Relaxed crystal structures

CuZn2InSe4 (I-42m), relaxed in HSE06:
{"group": "I-42m", "cell": {"a": 5.764, "c": 11.561}, "sites": [["Cu", "2a", 0, 0, 0], ["Zn", "4d", 0, 0.5, 0.25], ["In", "2b", 0, 0, 0.5], ["Se", "8i", 0.2385, 0.2385, 0.1282]]}

ZnAlAsSe (R3m), relaxed in HSE06:
{"group": "R3m", "cell": {"a": 4.023, "c": 19.701}, "sites": [["Zn", "3a", 0, 0, 0], ["Al", "3a", 0, 0, 0.4963], ["As", "3a", 0, 0, 0.1239], ["Se", "3a", 0, 0, 0.6203]]}

ZnAlAsSe (Pmm2), relaxed in HSE06:
{"group": "Pmm2", "cell": {"a": 4.019, "b": 4.045, "c": 5.68}, "sites": [["Zn", "1a", 0, 0, 0], ["Al", "1d", 0.5, 0.5, 0.4686], ["As", "1b", 0, 0.5, 0.232], ["Se", "1c", 0.5, 0, 0.7244]]}

MgZn4Se5 (P3m1), relaxed in HSE06:
{"group": "P3m1", "cell": {"a": 4.063, "c": 33.318}, "sites": [["Mg", "1a", 0, 0, 0], ["Mg", "1a", 0, 0, 0.2043], ["Zn", "1a", 0, 0, 0.4049], ["Zn", "1a", 0, 0, 0.6021], ["Zn", "1a", 0, 0, 0.7992], ["Zn", "1b", "1/3", "2/3", 0.102], ["Zn", "1b", "1/3", "2/3", 0.3064], ["Zn", "1b", "1/3", "2/3", 0.5035], ["Zn", "1b", "1/3", "2/3", 0.7007], ["Zn", "1b", "1/3", "2/3", 0.8977], ["Se", "1a", 0, 0, 0.1267], ["Se", "1a", 0, 0, 0.3306], ["Se", "1a", 0, 0, 0.5278], ["Se", "1a", 0, 0, 0.725], ["Se", "1a", 0, 0, 0.9224], ["Se", "1b", "1/3", "2/3", 0.028], ["Se", "1b", "1/3", "2/3", 0.2323], ["Se", "1b", "1/3", "2/3", 0.4292], ["Se", "1b", "1/3", "2/3", 0.6264], ["Se", "1b", "1/3", "2/3", 0.8235]]}

MgZn4Se5 (I-4), relaxed in HSE06:
{"group": "I-4", "cell": {"a": 9.095, "c": 5.755}, "sites": [["Mg", "2a", 0, 0, 0], ["Zn", "8g", 0.1979, 0.4003, 0.0008], ["Se", "2d", 0, 0.5, 0.75], ["Se", "8g", 0.1033, 0.205, 0.2591]]}

CuZn2GaSe4 (I-42m), relaxed in HSE06:
{"group": "I-42m", "cell": {"a": 5.681, "c": 11.234}, "sites": [["Cu", "2a", 0, 0, 0], ["Zn", "4d", 0, 0.5, 0.25], ["Ga", "2b", 0, 0, 0.5], ["Se", "8i", 0.2516, 0.2516, 0.1226]]}
